Relaxed surfaces of ScCdCu (P-62m)

Miller indices refer to the conventional cell with roughly a = 7.2 Å, c = 3.6 Å. A slab's termination, or an adsorbate's site, needn't be the most stable one. Unless it was free, the lattice is the bulk crystal's, which may come from another functional.

A (11-21) slab (15 Cd, 15 Cu and 15 Sc atoms), relaxed in PBEsol with the first 13 atoms held:
45
Lattice="8.0346 0 0 -1.6755 7.858 0 0 0 26.2705" pbc="T T F"
Cu 0 0 11.24
Cd 1.632 2.017 11.174
Cu 5.579 3.584 12.504
Cu 2.342 6.203 12.504
Sc 4.194 1.145 12.739
Sc 0.245 4.34 12.739
Cd 7.113 1.472 13.168
Cd -0.044 7.263 13.168
Sc 5.043 6.231 13.295
Cd 3.193 3.946 13.701
Cu 1.561 1.929 13.767
Cu 5.579 0.274 15.03
Cu -0.895 5.513 15.03
Cu 7.258 2.502 7.788
Cu 0.933 7.62 7.788
Sc 5.231 0.453 7.872
Sc -0.647 5.211 7.872
Cd 4.783 3.463 8.057
Cd 2.389 5.4 8.057
Sc 1.92 2.372 8.348
Cd 0.094 0.116 8.567
Cu 4.831 5.97 8.595
Cu 3.983 1.596 9.903
Cu 0.73 4.228 9.903
Sc 6.664 2.403 10.262
Sc 0.96 7.019 10.262
Cd 6.395 5.338 10.657
Cd 3.887 7.368 10.657
Sc 3.474 4.293 10.75
Sc 5.723 3.066 15.264
Sc 1.805 6.237 15.264
Cd 3.199 1.293 15.666
Cd 0.597 3.399 15.666
Sc 0.248 0.307 15.786
Cd 4.72 5.832 16.174
Cu 3.087 3.815 16.323
Cu 7.091 2.162 17.515
Cu 0.636 7.386 17.515
Sc 5.074 0.279 17.691
Sc -0.785 5.02 17.691
Sc 1.765 2.18 18.133
Cd 4.75 3.23 18.274
Cd 2.168 5.319 18.274
Cd 6.274 7.753 18.692
Cu 4.674 5.775 18.836

A (11-21) slab (30 Cd, 30 Cu and 30 Sc atoms), relaxed in PBEsol with the first 32 atoms held:
90
Lattice="8.0346 0 0 3.3509 15.7159 0 0 0 27.5339" pbc="T T F"
Sc 3.482 1.589 11.476
Sc 7.43 4.784 11.476
Sc 5.157 9.446 11.476
Sc 9.106 12.642 11.476
Cd 2.315 4.457 11.905
Cd 4.869 6.524 11.905
Cd 3.99 12.315 11.905
Cd 6.544 14.382 11.905
Sc 1.92 7.555 12.032
Sc 3.596 15.413 12.032
Cd 6.43 1.983 12.438
Cd 8.105 9.841 12.438
Cu 4.798 4 12.504
Cu 6.473 11.858 12.504
Cu 2.342 0.416 13.767
Cu 8.815 5.654 13.767
Cu 4.017 8.274 13.767
Cu 10.491 13.512 13.767
Sc 0.957 2.855 14.003
Sc 6.718 7.517 14.003
Sc 2.633 10.713 14.003
Sc 8.394 15.375 14.003
Cd 3.876 2.528 14.432
Cd 6.43 4.594 14.432
Cd 5.551 10.386 14.432
Cd 8.105 12.452 14.432
Sc 3.482 5.626 14.559
Sc 5.157 13.484 14.559
Cd 7.991 0.054 14.965
Cu 6.359 2.07 15.03
Cd 9.667 7.912 14.965
Cu 8.035 9.928 15.03
Cu 7.615 0.565 7.541
Cu 4.021 1.563 8.956
Cu 7.341 4.269 8.96
Cu 5.673 9.401 8.988
Cu 9.046 12.116 8.983
Sc 1.909 3.534 9.125
Sc 5.825 6.692 9.132
Sc 3.634 11.409 9.136
Sc 7.533 14.575 9.131
Cd 1.561 0.567 9.248
Cd 10.513 14.326 9.236
Cd 8.85 6.461 9.309
Cd 3.213 8.403 9.313
Sc 6.706 1.657 9.645
Sc 8.375 9.499 9.611
Cd 4.855 3.913 9.819
Cd 6.553 11.777 9.81
Cu 3.247 5.901 9.867
Cu 4.931 13.773 9.887
Cu 0.792 2.34 11.231
Cu 7.239 7.603 11.189
Cu 2.436 10.226 11.184
Cu 8.931 15.435 11.225
Cu 2.359 3.727 16.303
Cu 5.587 6.322 16.31
Cu 4.044 11.562 16.317
Cu 7.255 14.177 16.314
Sc 2.489 0.912 16.532
Sc 8.324 5.596 16.525
Sc 4.19 8.749 16.525
Sc 9.966 13.463 16.53
Cd 5.399 0.584 16.935
Cd 7.983 2.687 16.903
Cd 7.11 8.455 16.893
Cd 9.695 10.54 16.921
Sc 5.052 3.679 17.04
Sc 6.744 11.529 17.062
Cd 4.837 13.862 17.453
Cu 7.89 0.178 17.599
Cu 9.598 8.001 17.565
Cd 3.224 5.965 17.653
Cu 3.857 1.805 18.798
Cu 7.153 4.447 18.8
Cu 5.576 9.634 18.796
Cu 8.821 12.286 18.794
Sc 1.785 3.568 18.909
Sc 5.893 6.846 18.915
Sc 3.546 11.505 18.962
Sc 7.382 14.655 18.962
Sc 6.556 1.824 19.403
Sc 8.295 9.614 19.386
Cd 8.827 6.459 19.511
Cd 3.255 8.481 19.484
Cd 10.357 14.357 19.54
Cd 1.517 0.677 19.568
Cd 4.63 4.215 19.814
Cd 6.437 11.89 19.976
Cu 4.819 13.848 20.125

A (0001) slab (12 Cd, 12 Cu and 12 Sc atoms), relaxed in PBEsol with the first 18 atoms held:
36
Lattice="7.2119 0 0 -3.6059 6.2457 0 0 0 27.296" pbc="T T F"
Cd 5.315 0 10.992
Cd 0.948 1.643 10.992
Cu 3.606 2.082 10.992
Cu 0 4.164 10.992
Cd -2.658 4.603 10.992
Cu 0 0 12.763
Sc 2.933 0 12.763
Sc -1.466 2.54 12.763
Sc 2.14 3.706 12.763
Cd 5.315 0 14.533
Cd 0.948 1.643 14.533
Cu 3.606 2.082 14.533
Cu 0 4.164 14.533
Cd -2.658 4.603 14.533
Cu 0 0 16.304
Sc 2.933 0 16.304
Sc -1.466 2.54 16.304
Sc 2.14 3.706 16.304
Cd 5.276 0 7.387
Cd 0.968 1.676 7.387
Cd -2.638 4.569 7.387
Cu 3.606 2.082 7.623
Cu 0 4.164 7.623
Cu 0 0 9.149
Sc 2.9 0 9.257
Sc -1.45 2.512 9.257
Sc 2.156 3.734 9.257
Cd 5.335 0 18.104
Cd 0.938 1.625 18.104
Cu 3.606 2.082 18.13
Cu 0 4.164 18.13
Cd -2.668 4.62 18.104
Sc 2.884 0 19.702
Sc -1.442 2.498 19.702
Sc 2.164 3.748 19.702
Cu 0 0 19.988

A (30-32) slab (24 Cd, 24 Cu and 24 Sc atoms), relaxed in PBEsol:
72
Lattice="7.2119 0 0 0 16.399 0 0 0 24.9357" pbc="T T F"
Cd 4.552 4.7 7.456
Cu 3.6 7.035 7.649
Sc 5.811 1.976 7.715
Sc 6.428 7.126 7.878
Cu 7.152 4.506 7.981
Cd 4.461 9.476 7.986
Cd 5.337 15.227 7.978
Cu 7.072 9.991 8.193
Sc 5.547 12.222 8.316
Cd 0.891 14.033 8.833
Cu 0.126 0.102 8.881
Cd 1.725 8.254 8.963
Sc 2.17 11.309 8.969
Sc 2.87 0.009 9.09
Cd 1.132 2.463 9.15
Cu 3.712 2.804 9.17
Cu 3.543 13.774 9.338
Sc 2.215 5.193 9.384
Sc 5.807 4.205 10.16
Cd 4.572 6.964 10.191
Cu 0.029 6.566 10.33
Cu 7.188 11.933 10.341
Cd 5.33 1.025 10.417
Cu 3.588 9.332 10.455
Sc 6.549 9.277 10.596
Cd 4.518 11.712 10.914
Sc 5.8 14.354 10.888
Cd 0.902 16.256 11.421
Cu 0.041 2.285 11.588
Sc 2.068 13.523 11.577
Cu 3.587 15.806 11.611
Cu 3.639 4.979 11.692
Sc 2.974 2.249 11.75
Cd 1.741 10.501 11.868
Cd 0.97 4.695 12.036
Sc 2.169 7.415 12.054
Sc 5.775 6.522 12.882
Cd 4.576 9.242 12.9
Cd 5.346 3.435 13.068
Cu 0.033 8.957 13.244
Sc 6.58 11.688 13.185
Cu 3.647 11.651 13.348
Cu 7.193 14.529 13.325
Sc 5.674 0.414 13.359
Cd 4.508 14.079 13.515
Cd 0.912 2.225 14.021
Sc 2.194 15.981 14.047
Sc 2.943 4.659 14.34
Cu 7.194 4.604 14.48
Cd 1.724 12.911 14.519
Cu 3.582 2.003 14.595
Cu 3.635 7.37 14.606
Cd 0.966 6.972 14.745
Sc 2.201 9.731 14.776
Cu 7.149 0.162 15.598
Sc 5.821 8.743 15.552
Cu 0.106 11.132 15.766
Cd 4.738 11.473 15.785
Sc 6.476 13.928 15.846
Sc 5.776 2.628 15.966
Cd 5.331 5.683 15.973
Cu 3.732 13.835 16.055
Cd 4.497 16.302 16.103
Sc 1.941 1.714 16.62
Cu 3.467 3.945 16.743
Cd 0.855 4.46 16.949
Cu 3.546 9.43 16.955
Cd 1.731 15.108 16.958
Sc 2.822 6.81 17.058
Sc 2.205 11.96 17.221
Cu 7.206 6.901 17.286
Cd 0.946 9.236 17.479

A (10-11) slab (12 Cd, 12 Cu and 12 Sc atoms), relaxed in PBEsol with the first 14 atoms held:
36
Lattice="7.2119 0 0 3.6059 7.18 0 0 0 26.9359" pbc="T T F"
Cd 4.554 6.625 11.341
Cu 7.212 6.243 11.558
Sc 2.933 1.747 12.071
Cu 7.212 1.747 12.071
Cu 3.606 4.432 12.585
Cd 8.16 4.05 12.801
Sc 9.351 6.718 13.324
Cd 5.315 2.621 13.612
Sc 5.745 5.704 13.899
Cd 0.948 1.192 14.422
Cu 3.606 0.81 14.639
Sc 2.933 3.494 15.152
Cu 7.212 3.494 15.152
Cu 3.606 6.179 15.666
Cd 8.898 6.181 7.601
Sc 5.772 2.186 8.039
Cd 4.479 4.899 8.288
Cu 7.109 4.559 8.631
Cu 0.052 0.077 8.868
Sc 2.865 0.003 9.084
Cd 8.236 2.345 9.633
Cu 3.639 2.686 9.593
Sc 9.362 4.958 10.316
Cd 5.333 0.819 10.583
Sc 5.759 3.926 10.839
Cd 8.144 5.787 15.875
Sc 5.754 1.309 16.359
Cd 5.327 4.424 16.653
Sc 2.167 0.248 16.949
Cu 3.659 2.537 17.637
Cd 8.264 2.935 17.574
Sc 2.892 5.238 18.091
Cu 7.175 5.213 18.345
Cu 7.13 0.69 18.467
Cd 4.524 0.314 18.909
Sc 5.809 3.029 19.137

A (20-21) slab (30 Cd, 30 Cu and 30 Sc atoms), relaxed in PBEsol with the first 28 atoms held:
90
Lattice="10.1087 0 0 4.9636 13.4748 0 0 0 26.6117" pbc="T T F"
Cu 8.777 3.351 11.354
Sc 6.01 3.864 11.401
Cu 6.204 10.089 11.354
Sc 13.546 10.602 11.401
Cd 3.046 3.194 12.135
Cd 10.582 9.931 12.135
Sc 10.498 1.718 12.869
Cu 6.204 6.229 12.915
Sc 7.926 8.456 12.869
Cu 13.741 12.966 12.915
Cd 7.558 1.871 13.245
Cd 4.985 8.608 13.245
Cu 4.964 1.895 13.306
Sc 3.437 5.893 13.306
Cu 12.5 8.633 13.306
Sc 10.973 12.63 13.306
Cd 3.046 0.148 13.367
Cd 10.582 6.885 13.367
Cu 11.259 4.299 13.696
Sc 8.492 4.812 13.743
Cu 8.686 11.036 13.696
Sc 5.919 11.549 13.743
Cd 5.528 4.141 14.477
Cd 13.064 10.879 14.477
Sc 2.871 2.666 15.211
Sc 10.407 9.403 15.211
Cu 1.15 0.439 15.258
Cu 8.686 7.177 15.258
Cd 8.193 1.23 7.648
Sc 3.006 6.691 8.352
Sc 10.523 13.328 8.36
Cu 11.467 4.53 8.53
Cu 7.393 6.765 8.521
Cd 10.044 6.767 8.497
Cu 8.896 11.166 8.509
Cu 5.009 13.338 8.545
Cd 7.558 13.45 8.494
Cd 5.578 4.993 8.625
Cd 13.139 11.719 8.569
Sc 8.471 4.073 8.785
Sc 5.941 10.701 8.784
Cu 6.296 2.454 9.038
Cu 3.749 9.195 9.139
Sc 3.527 2.915 9.182
Sc 11.1 9.642 9.183
Cd 10.637 2.22 9.605
Cd 8.128 8.944 9.726
Sc 8.02 0.752 10.546
Cu 3.648 5.262 10.496
Sc 5.453 7.496 10.489
Cu 11.22 11.995 10.52
Cd 5.076 0.925 10.94
Cu 2.458 0.987 10.921
Sc 11.03 4.927 11.028
Cd 8.099 5.988 11.036
Cd 12.628 7.64 10.966
Cu 10.042 7.695 10.956
Sc 8.475 11.687 11.012
Cd 5.536 12.697 11.044
Sc 8.511 0.109 15.624
Cd 5.506 1.066 15.65
Cd 10.007 2.859 15.583
Sc 5.951 6.858 15.565
Cd 7.452 9.568 15.573
Cu 7.417 2.821 15.663
Cd 2.983 7.839 15.668
Cu 4.872 9.637 15.689
Cu 3.714 5.29 16.13
Sc 10.979 5.755 16.114
Cu 11.199 11.985 16.077
Sc 8.404 12.475 16.061
Cd 7.991 5.047 16.897
Cd 5.507 11.824 16.995
Sc 5.35 3.553 17.417
Sc 12.88 10.377 17.441
Cu 11.104 8.161 17.47
Cu 3.613 1.409 17.575
Sc 0.929 1.178 17.827
Sc 8.465 7.801 17.827
Cd 2.453 3.78 17.982
Cu 5.831 6.167 18.048
Cd 9.957 10.514 18.041
Cd 8.097 2.172 18.121
Cu 10.037 3.974 18.092
Cd 5.389 8.755 18.114
Cu 7.392 10.364 18.086
Cu 13.557 13.022 18.143
Sc 5.943 0.012 18.233
Sc 3.153 6.738 18.28
Cd 8.009 12.699 18.956

A (30-31) slab (36 Cd, 36 Cu and 36 Sc atoms), relaxed in PBEsol with the first 40 atoms held:
108
Lattice="12.8416 0 0 -4.0502 13.8434 0 0 0 25.6687" pbc="T T F"
Cu 5.861 1.715 11.04
Sc 4.659 5.822 11.04
Cu 3.836 8.636 11.04
Sc 2.634 12.743 11.04
Sc 1.283 1.903 11.434
Sc -0.742 8.825 11.434
Cd 3.863 0.142 11.558
Cd 1.838 7.064 11.558
Cd 6.793 3.964 11.937
Cu 2.371 4.451 11.937
Cu 10.257 6.758 11.937
Cd 4.768 10.886 11.937
Cu 0.345 11.372 11.937
Cu 8.231 13.68 11.937
Cd 11.322 2.324 12.316
Cd 9.297 9.246 12.316
Sc -0.296 5.198 12.439
Sc -2.321 12.12 12.439
Cu 8.791 2.572 12.834
Sc 7.59 6.679 12.834
Cu 6.766 9.494 12.834
Sc 5.565 13.601 12.834
Sc 4.214 2.761 13.229
Sc 2.189 9.682 13.229
Cd 6.793 0.999 13.353
Cd 4.768 7.921 13.353
Cu 2.371 0.694 13.732
Cd 9.724 4.821 13.732
Cu 5.301 5.308 13.732
Cu 0.345 7.615 13.732
Cd 7.699 11.743 13.732
Cu 3.276 12.23 13.732
Cd 1.411 3.182 14.11
Cd -0.614 10.103 14.11
Sc 2.634 6.056 14.234
Sc 0.609 12.977 14.234
Sc 12.545 0.615 14.629
Cu 11.722 3.429 14.629
Sc 10.52 7.536 14.629
Cu 9.697 10.351 14.629
Cu 11.013 1.239 7.28
Sc 11.5 3.936 7.746
Sc 8.44 0.233 7.975
Cd 8.942 5.445 8.018
Sc 6.376 7.177 8.023
Cd 7.063 12.444 8.006
Cd 0.78 1.988 8.353
Cu 9.323 2.751 8.371
Cd -1.154 9.048 8.511
Cu 7.516 9.841 8.538
Cu 4.586 5.192 8.554
Cd 3.451 7.583 8.647
Cu 2.594 12.086 8.562
Cd 5.463 0.623 8.67
Sc 6.742 3.539 8.954
Sc 4.775 10.428 8.955
Cu 0.915 7.642 9.143
Cu 2.905 0.776 9.186
Sc 1.689 4.961 9.385
Sc -0.37 11.899 9.438
Cd -1.188 6.231 9.602
Cd -3.212 13.119 9.612
Sc 11.125 1.088 9.748
Sc 9.125 7.908 9.756
Cd 3.852 3.06 10.014
Cd 1.821 9.969 9.999
Cu -2.731 10.532 10.034
Cu 7.276 5.893 10.127
Cu 5.25 12.806 10.127
Cu -0.509 3.642 10.188
Cd 8.359 1.47 10.553
Cd 6.368 8.397 10.573
Sc 9.606 4.33 10.684
Sc 7.564 11.293 10.748
Sc 5.128 10.58 14.918
Sc 7.153 3.61 14.988
Cd 9.752 1.879 15.123
Cd 7.69 8.781 15.092
Cu 5.221 1.562 15.478
Cu 8.259 6.18 15.524
Cu 3.393 8.566 15.635
Cu 6.273 13.104 15.556
Cd -0.123 5.646 15.667
Cd -2.197 12.559 15.655
Sc 7.627 0.07 15.918
Sc 5.629 6.888 15.918
Cd 4.398 4.108 16.065
Cd 2.404 11.008 16.051
Sc 0.673 8.46 16.232
Sc 2.658 1.478 16.285
Cu 1.863 4.151 16.536
Cu -0.14 11.171 16.477
Sc 9.996 4.513 16.711
Sc 7.943 11.335 16.715
Cd -0.238 2.706 17.018
Cd -2.211 9.69 17.006
Cu 0.053 0.065 17.107
Cu -1.87 7.066 17.111
Cu 5.953 9.382 17.127
Cd 2.848 6.46 17.152
Cu 8.249 2.443 17.302
Cd 0.998 13.324 17.324
Sc 8.382 7.748 17.626
Sc 10.329 0.789 17.712
Cd 7.119 4.916 17.651
Cd 4.923 11.817 17.662
Sc 5.774 2.268 17.917
Cu 7.624 0.252 18.385
